Relaxed structures from a DFT study of O on N's site in a stack of amorphous HfO2 between TaN(001) electrodes

They can include metastable forms and reference structures, such as a clean host or a free molecule. Learned potentials proposed many of the starting structures, and made any amorphous part.

A periodic cell (Hf57N64O115Ta65), relaxed in r2SCAN:
301
Lattice="11.2093 0 0 0 11.2093 0 0.0931 0.4669 27.5963" pbc="T T T"
Ta 7.05 1.602 0.037
N 10.986 4.532 0.025
Ta 4.721 3.134 0.146
Ta 6.342 5.639 0.076
N 8.42 6.289 0.055
Ta 10.532 6.938 0.063
N 5.791 8.04 0.139
Ta 8.235 8.535 0.054
Ta 1.019 9.323 0.072
Ta 9.784 10.897 0.086
N 0.722 0.258 0.186
Ta 2.996 0.723 0.152
N 9.313 1.967 0.193
Ta 0.34 2.377 0.22
Ta 1.972 4.809 0.159
Ta 3.572 7.513 0.2
Ta 5.384 10.416 0.178
N 7.597 10.645 0.181
N 3.294 9.751 0.251
N 8.909 4.237 2.043
Ta 1.574 7.21 2.015
Ta 2.322 2.925 2.135
Ta 3.966 5.473 2.078
N 7.946 8.328 2.069
N 9.652 0.064 2.241
Ta 4.963 1.127 2.217
Ta 6.732 3.688 2.18
N 6.187 5.853 2.197
Ta 10.146 8.896 2.219
N 2.694 0.792 2.267
Ta 9.149 2.162 2.251
N 0.182 2.31 2.331
N 4.519 3.318 2.315
Ta 8.394 6.243 2.255
N 10.605 6.719 2.257
N 1.226 9.254 2.298
N 5.564 10.182 2.253
Ta 0.573 0.068 2.377
N 7.147 1.461 2.436
N 1.843 5.092 2.419
N 3.678 7.669 2.414
Ta 5.833 8.02 2.432
Ta 3.363 9.875 2.439
Ta 7.702 10.471 2.378
Ta 10.964 4.535 2.46
N 4.157 5.324 4.321
Ta 7.934 8.468 4.286
Ta 2.766 0.536 4.412
Ta 0.253 2.608 4.416
N 6.758 3.847 4.368
Ta 8.921 4.216 4.355
Ta 6.234 6.007 4.395
N 1.522 7.226 4.363
Ta 5.386 10.172 4.432
Ta 9.81 10.837 4.407
N 4.882 1.105 4.478
O 9.241 1.827 4.511
N 2.356 2.875 4.477
Ta 10.533 6.636 4.461
Ta 1.096 9.43 4.508
N 0.606 0.442 4.57
Ta 4.692 3.249 4.624
Ta 2.019 5.118 4.609
N 8.393 6.313 4.6
Ta 3.763 7.478 4.581
N 10.149 8.754 4.579
N 7.57 10.661 4.642
Ta 6.977 1.61 4.672
N 11.085 4.643 4.741
N 5.825 8.12 4.738
N 3.264 9.618 4.661
N 7.996 8.403 6.35
N 2.894 0.818 6.578
N 0.111 2.329 6.598
N 8.764 4.278 6.561
Ta 3.998 5.558 6.628
N 6.249 5.802 6.63
N 0.963 9.151 6.614
N 9.722 11.061 6.641
N 4.412 3.413 6.723
Ta 6.734 3.614 6.653
N 1.837 4.869 6.696
N 10.629 6.7 6.673
Ta 1.633 7.048 6.672
N 3.699 7.784 6.747
N 5.356 10.242 6.702
Ta 0.766 0.176 6.779
Ta 5.028 1.243 6.777
N 7.203 1.296 6.789
Ta 9.171 2.099 6.78
Ta 3.091 9.888 6.801
Ta 2.245 2.79 6.919
Ta 5.928 8.04 6.903
Ta 10.874 4.503 6.981
Ta 8.387 6.415 6.986
Ta 10.007 8.834 6.966
Ta 7.602 10.378 7.023
Ta 2.785 0.738 8.839
Ta 4.69 3.195 8.821
N 6.771 3.806 8.848
Ta 1.988 5.168 8.812
N 4.125 5.445 8.843
N 1.59 7.227 8.816
Ta 0.986 9.311 8.798
Ta 6.975 1.685 8.89
N 9.261 1.951 8.877
Ta 0.231 2.496 8.861
Ta 8.991 4.109 8.921
Ta 6.244 5.982 8.874
Ta 10.536 6.788 8.919
Ta 3.921 7.629 8.884
Ta 5.434 10.016 8.926
Ta 9.801 11.032 8.859
N 0.655 0.331 8.991
N 4.929 0.988 8.981
N 3.19 9.741 9.004
N 2.463 2.947 9.136
N 11.133 4.697 9.238
Ta 7.999 8.463 9.234
N 7.569 10.697 9.178
N 8.426 6.26 9.274
N 10.098 8.902 9.317
N 5.949 8.011 9.683
O 1.109 9.259 10.845
O 6.844 1.441 10.902
O 2 5.17 10.924
O 3.008 0.756 10.977
O 0.311 2.539 10.988
O 9.156 4.126 10.974
O 6.351 5.735 11.01
O 3.659 7.694 10.986
O 5.038 10.123 11.047
O 9.74 11.21 11.02
O 4.62 3.101 11.075
O 10.458 6.817 11.075
Hf 7.784 10.809 11.322
Hf 2.426 2.99 11.373
Hf 8.355 5.926 11.512
Hf 2.983 9.756 11.47
Hf 11.137 4.674 11.636
Hf 10.463 8.968 11.57
Hf 5.012 1.023 11.767
Hf 5.722 7.662 11.757
Hf 10.841 1.31 12.542
Hf 2.78 6.385 12.476
Hf 5.353 4.208 12.815
O 4.723 6.157 12.808
O 7.503 7.317 12.848
O 0.056 10.533 12.804
O 6.423 11.181 12.821
O 3.184 4.261 13.037
O 2.446 8.341 12.966
O 1.787 1.864 13.066
O 7.331 4.287 13.102
O 9.649 5.452 13.113
O 8.935 1.675 13.243
O 0.975 5.723 13.295
O 8.655 9.998 13.284
O 3.376 10.713 13.258
O 10.815 3.316 13.441
O 4.976 2.203 13.475
O 10.588 8.156 13.507
O 5.309 8.587 13.639
Hf 1.549 3.756 14.106
Hf 8.913 3.688 14.153
Hf 7.612 0.473 14.325
Hf 7.286 8.422 14.513
O 0.157 0.909 14.644
Hf 10.791 6.473 14.617
Hf 3.522 8.848 14.6
Hf 10.483 9.939 14.595
Hf 2.359 0.643 14.709
O 5.327 4.328 15.014
O 3.039 6.912 15.029
O 1.662 9.899 15.118
O 7.032 2.085 15.317
O 6.589 10.151 15.35
O 2.811 2.688 15.372
O 4.218 0.435 15.572
O 9.367 5.302 15.582
Hf 4.872 2.406 15.659
O 0.779 4.973 15.745
O 9.033 8.697 15.706
O 9.082 11.332 15.656
O 6.704 7.065 15.773
O 0.573 7.577 16.039
O 9.435 2.77 16.052
Hf 10.86 1.253 16.548
Hf 6 5.459 16.534
O 10.923 10.317 16.633
Hf 2.184 6.169 16.716
O 3.621 9.281 16.699
O 1.693 0.886 16.908
Hf 5.454 10.573 17.012
Hf 1.303 9.208 17.099
O 4.14 5.692 17.195
O 5.75 1.408 17.277
O 7.064 3.873 17.283
Hf 10.151 4.496 17.295
Hf 7.803 1.835 17.358
O 0.361 3.018 17.429
Hf 9.053 9.784 17.479
O 7.389 10.917 17.749
O 4.126 3.071 17.928
O 9.585 0.707 18.075
O 2.234 7.603 18.07
Hf 2.104 2.438 18.211
O 5.639 8.863 18.264
O 8.821 5.589 18.446
O 11.261 5.907 18.465
O 10.786 8.723 18.533
O 9.219 3.128 18.632
O 2.262 4.691 18.579
O 6.188 5.787 18.734
O 8.218 8.297 18.656
O 4.342 11.044 18.717
Hf 3.706 8.933 18.891
O 1.904 9.992 18.942
Hf 4.241 5.037 19.229
Hf 4.961 1.621 19.3
O 6.936 2.271 19.313
Hf 7.516 4.288 19.348
Hf 9.732 7.157 19.402
O 0.787 1.596 19.595
O 4.21 7.101 19.611
Hf 6.446 7.702 19.728
Hf 9.986 1.584 19.912
O 3.114 2.181 20.091
Hf 1.278 5.652 20.138
O 10.401 10.804 20.366
Hf 0.778 9.622 20.506
O 5.453 3.929 20.61
O 8.376 0.716 20.772
O 8.009 6.655 20.771
O 1.667 7.646 20.875
O 0.753 3.926 20.974
O 3.195 5.34 21.035
O 10.624 6.009 21.034
O 4.208 9.217 20.958
O 7.075 9.267 21.009
O 5.534 0.845 21.09
O 8.431 3.55 21.058
O 10.227 8.528 21.111
Hf 1.583 1.962 21.517
O 5.621 6.868 21.524
Hf 8.865 10.165 21.664
Hf 7.157 1.894 21.816
O 10.662 2.044 21.83
Hf 3.565 7.404 21.842
O 1.685 10.963 21.764
Hf 10.113 4.189 22.032
Hf 5.59 10.244 22.135
Hf 4.586 4.255 22.543
Hf 7.238 6.893 22.704
O 2.898 3.069 22.782
Hf 10.457 7.316 22.766
O 7.175 11.278 22.896
O 9.164 5.767 23.146
O 8.71 8.45 23.185
O 9.851 11.057 23.197
O 5.845 2.599 23.271
O 6.491 5.063 23.339
O 2.651 8.669 23.313
O 8.688 2.694 23.411
O 3.902 6.022 23.377
O 5.925 8.553 23.448
O 4.236 11.133 23.421
O 11.19 3.769 23.648
O 0.793 6.373 23.63
O 1.215 1.343 23.659
Hf 2.329 10.703 23.807
O 11.221 8.885 23.884
Hf 10.39 1.692 24.047
Hf 7.394 3.761 24.703
Hf 2.276 2.924 24.803
Hf 9.575 9.758 24.826
Hf 5.252 1.218 24.89
O 4.234 3.765 24.879
Hf 1.519 7.88 25.013
Hf 11.092 5.051 25.266
O 3.087 1.178 25.37
Hf 4.214 5.77 25.402
O 7.122 1.891 25.498
Hf 5.846 8.608 25.475
O 9.856 0.49 25.614
O 9.122 4.451 25.558
O 2.025 5.168 25.574
O 6.127 6.561 25.559
O 3.728 7.824 25.605
O 7.843 9.012 25.636
O 1.678 9.886 25.562
O 0.395 2.848 25.749
O 10.762 7.004 25.654
O 5.51 10.585 25.692
N 6.656 4.151 26.689
N 10.353 9.391 26.737
N 5.043 1.657 26.918
N 1.607 7.521 27.325
N 2.625 3.242 27.423
N 4.228 5.763 27.504
Ta 8.689 4.51 27.581

A periodic cell (Hf57N64O115Ta65), relaxed in r2SCAN:
301
Lattice="11.2093 0 0 0 11.2093 0 0.0931 0.4669 27.5963" pbc="T T T"
Ta 7.033 1.641 0.035
N 10.988 4.541 0.014
Ta 10.516 6.97 0.029
N 7.44 10.724 0.024
Ta 9.774 11.14 0.011
N 0.762 0.258 0.107
N 9.286 2.007 0.118
Ta 4.7 3.128 0.129
Ta 8.647 4.057 0.097
Ta 1.917 4.789 0.147
Ta 6.302 5.669 0.123
N 8.428 6.295 0.131
N 5.831 8.029 0.108
Ta 1.061 9.324 0.051
Ta 2.977 0.7 0.154
Ta 0.329 2.364 0.213
Ta 3.583 7.578 0.177
Ta 8.169 8.493 0.153
N 3.287 9.755 0.238
Ta 5.404 10.418 0.189
N 9.214 9.76 1.246
Ta 1.597 7.185 1.966
Ta 6.689 3.676 2.126
Ta 4.179 5.556 2.104
N 10.762 6.604 2.141
Ta 4.971 1.106 2.227
Ta 9.309 1.719 2.234
Ta 2.314 2.861 2.158
N 8.897 4.062 2.216
Ta 5.639 7.846 2.207
Ta 0.472 0.14 2.303
N 2.67 0.767 2.284
N 0.166 2.3 2.348
N 4.514 3.32 2.312
N 2.044 5.09 2.268
Ta 8.569 6.355 2.334
N 7.609 8.301 2.255
N 1.246 9.283 2.325
N 5.578 10.131 2.291
Ta 7.761 10.611 2.269
N 7.133 1.527 2.428
Ta 11.094 4.51 2.392
N 6.403 5.83 2.377
N 3.547 7.714 2.443
Ta 10.368 8.779 2.421
Ta 3.336 9.886 2.464
N 6.804 3.754 4.312
Ta 8.844 4.373 4.338
N 3.992 5.314 4.313
N 1.477 7.144 4.324
Ta 8.183 8.48 4.275
Ta 2.865 0.543 4.418
Ta 0.359 2.574 4.418
Ta 1.825 4.944 4.376
Ta 10.543 6.694 4.422
Ta 5.336 10.147 4.426
Ta 9.746 10.916 4.379
N 0.668 0.385 4.525
N 4.964 1.139 4.493
O 9.291 1.984 4.48
N 2.456 2.804 4.482
N 5.831 8.028 4.508
Ta 1.178 9.434 4.541
N 7.544 10.608 4.549
Ta 4.695 3.33 4.627
Ta 6.13 5.833 4.599
Ta 3.647 7.434 4.639
Ta 7.039 1.589 4.665
N 10.912 4.604 4.686
N 8.299 6.349 4.651
N 10.29 8.847 4.699
N 3.305 9.594 4.703
N 7.998 8.418 6.326
N 2.884 0.875 6.589
N 0.12 2.327 6.58
Ta 6.76 3.587 6.628
N 8.801 4.255 6.595
N 1.885 4.931 6.575
Ta 4.08 5.559 6.623
N 10.646 6.704 6.631
Ta 1.667 7.071 6.614
Ta 0.786 0.159 6.735
N 4.427 3.414 6.74
N 6.321 5.76 6.728
N 1.03 9.169 6.657
N 5.406 10.225 6.693
N 9.726 11.067 6.666
Ta 5.04 1.249 6.795
N 7.206 1.268 6.786
Ta 9.176 2.061 6.788
N 3.72 7.784 6.79
Ta 5.926 8.012 6.792
Ta 2.253 2.876 6.896
Ta 10.93 4.531 6.942
Ta 3.161 9.916 6.871
Ta 8.429 6.427 6.99
Ta 10.041 8.829 6.966
Ta 7.61 10.356 7.05
Ta 2.838 0.683 8.841
Ta 0.261 2.522 8.831
Ta 4.706 3.17 8.83
N 6.787 3.786 8.832
Ta 1.977 5.122 8.782
N 4.136 5.447 8.826
N 1.603 7.208 8.785
Ta 1.008 9.281 8.818
N 0.697 0.342 8.95
Ta 7.001 1.667 8.895
N 9.3 1.948 8.874
Ta 9.019 4.106 8.916
Ta 6.261 6.008 8.877
Ta 10.549 6.801 8.911
Ta 3.955 7.627 8.886
Ta 5.455 9.984 8.929
Ta 9.848 11.03 8.862
N 4.97 0.957 9.012
N 2.489 2.904 9.114
N 3.208 9.711 9.058
N 11.127 4.707 9.227
Ta 8.018 8.465 9.23
N 7.604 10.688 9.186
N 8.437 6.256 9.289
N 10.113 8.904 9.333
N 5.981 8.008 9.748
O 6.883 1.443 10.907
O 2.006 5.144 10.898
O 1.122 9.246 10.86
O 3.03 0.736 10.98
O 0.33 2.539 10.969
O 9.166 4.107 10.976
O 6.351 5.704 11.029
O 3.673 7.665 10.986
O 9.775 11.225 11.021
O 4.636 3.089 11.068
O 10.469 6.81 11.077
O 5.06 10.114 11.061
Hf 7.823 10.811 11.326
Hf 2.439 2.98 11.361
Hf 8.361 5.898 11.518
Hf 3.005 9.744 11.472
Hf 11.151 4.666 11.634
Hf 10.476 8.953 11.585
Hf 5.042 1.012 11.75
Hf 5.727 7.645 11.796
Hf 2.789 6.367 12.448
Hf 10.865 1.307 12.534
Hf 5.374 4.206 12.797
O 4.725 6.15 12.834
O 7.524 7.32 12.844
O 0.073 10.53 12.811
O 6.451 11.178 12.816
O 3.202 4.25 13.015
O 2.468 8.319 12.967
O 1.806 1.855 13.054
O 7.353 4.288 13.102
O 9.667 5.444 13.113
O 8.959 1.67 13.24
O 0.993 5.716 13.285
O 8.679 9.99 13.277
O 3.382 10.697 13.265
O 10.833 3.31 13.435
O 5.007 2.199 13.461
O 10.604 8.15 13.52
O 5.328 8.584 13.661
Hf 1.57 3.749 14.094
Hf 8.932 3.68 14.156
Hf 7.637 0.471 14.324
Hf 7.316 8.425 14.518
O 0.185 0.914 14.645
Hf 10.813 6.462 14.618
Hf 3.529 8.835 14.607
Hf 10.515 9.939 14.605
Hf 2.377 0.636 14.703
O 5.345 4.327 15.003
O 3.048 6.915 15.056
O 1.666 9.889 15.123
O 7.062 2.091 15.306
O 2.839 2.681 15.347
O 6.616 10.152 15.352
O 4.238 0.428 15.563
Hf 4.893 2.403 15.631
O 9.387 5.299 15.582
O 9.115 11.33 15.643
O 0.8 4.964 15.737
O 9.053 8.704 15.715
O 6.734 7.063 15.772
O 0.579 7.567 16.049
O 9.459 2.772 16.057
Hf 10.886 1.26 16.547
Hf 6.017 5.459 16.523
O 10.946 10.326 16.648
Hf 2.191 6.162 16.726
O 3.631 9.287 16.707
O 1.719 0.903 16.912
Hf 5.468 10.582 17.008
Hf 1.314 9.196 17.106
O 4.155 5.691 17.189
O 5.764 1.419 17.262
O 7.094 3.886 17.269
Hf 10.166 4.499 17.301
Hf 7.818 1.846 17.354
O 0.379 3.024 17.442
Hf 9.07 9.795 17.483
O 7.406 10.929 17.743
O 4.138 3.077 17.94
O 9.598 0.72 18.064
O 2.251 7.598 18.081
Hf 2.122 2.442 18.227
O 5.657 8.878 18.266
O 8.839 5.598 18.452
O 0.069 5.909 18.465
O 10.804 8.719 18.535
O 9.241 3.139 18.646
O 2.276 4.697 18.58
O 6.208 5.8 18.722
O 8.232 8.313 18.664
O 4.359 11.057 18.717
Hf 3.721 8.944 18.892
O 1.918 9.997 18.942
Hf 4.256 5.054 19.213
Hf 4.987 1.631 19.299
O 6.955 2.283 19.288
Hf 7.526 4.294 19.345
Hf 9.743 7.166 19.405
O 0.811 1.603 19.612
O 4.238 7.116 19.606
Hf 6.457 7.712 19.728
Hf 10.003 1.577 19.904
O 3.142 2.195 20.116
Hf 1.296 5.67 20.138
O 10.402 10.799 20.339
Hf 0.792 9.634 20.51
O 5.473 3.954 20.583
O 8.391 0.735 20.788
O 8.022 6.671 20.775
O 1.69 7.661 20.871
O 0.779 3.945 20.984
O 3.215 5.357 21.025
O 10.64 6.027 21.036
O 4.225 9.224 20.961
O 7.081 9.272 21.02
O 5.572 0.855 21.087
O 8.414 3.577 21.072
O 10.243 8.537 21.125
Hf 1.607 2.001 21.527
O 5.629 6.855 21.529
Hf 8.881 10.17 21.665
O 10.663 2.068 21.816
Hf 3.58 7.414 21.85
O 1.686 10.977 21.762
Hf 7.187 1.903 21.869
Hf 10.111 4.215 22.012
Hf 5.597 10.27 22.13
Hf 4.631 4.282 22.495
Hf 7.254 6.908 22.701
O 2.936 3.125 22.821
Hf 10.468 7.336 22.785
O 7.182 11.29 22.925
O 5.807 2.627 23.247
O 9.172 5.78 23.152
O 8.713 8.463 23.203
O 9.88 11.052 23.172
O 6.498 5.08 23.349
O 2.669 8.679 23.306
O 8.673 2.716 23.426
O 3.91 6.009 23.388
O 5.933 8.557 23.44
O 4.23 11.168 23.394
O 1.242 1.378 23.638
O 11.169 3.79 23.631
O 0.814 6.387 23.62
Hf 2.335 10.718 23.799
O 11.228 8.901 23.9
Hf 10.402 1.711 23.998
Hf 7.413 3.819 24.747
Hf 2.293 2.951 24.822
Hf 5.229 1.245 24.892
Hf 9.577 9.774 24.861
Hf 1.532 7.884 25.006
O 4.281 3.731 25.053
Hf 11.081 5.047 25.252
O 3.082 1.188 25.381
Hf 4.254 5.775 25.406
O 9.829 0.539 25.532
O 7.082 1.961 25.49
Hf 5.863 8.632 25.453
O 9.121 4.489 25.612
O 2.021 5.122 25.566
O 6.143 6.562 25.572
O 10.766 7.002 25.634
O 3.733 7.815 25.6
O 1.715 9.884 25.552
O 0.403 2.868 25.735
O 7.851 9.001 25.697
O 5.452 10.588 25.666
N 10.388 9.416 26.737
N 6.703 4.193 26.761
N 5.039 1.628 26.939
N 1.612 7.508 27.306
N 2.614 3.233 27.483
N 4.173 5.752 27.516
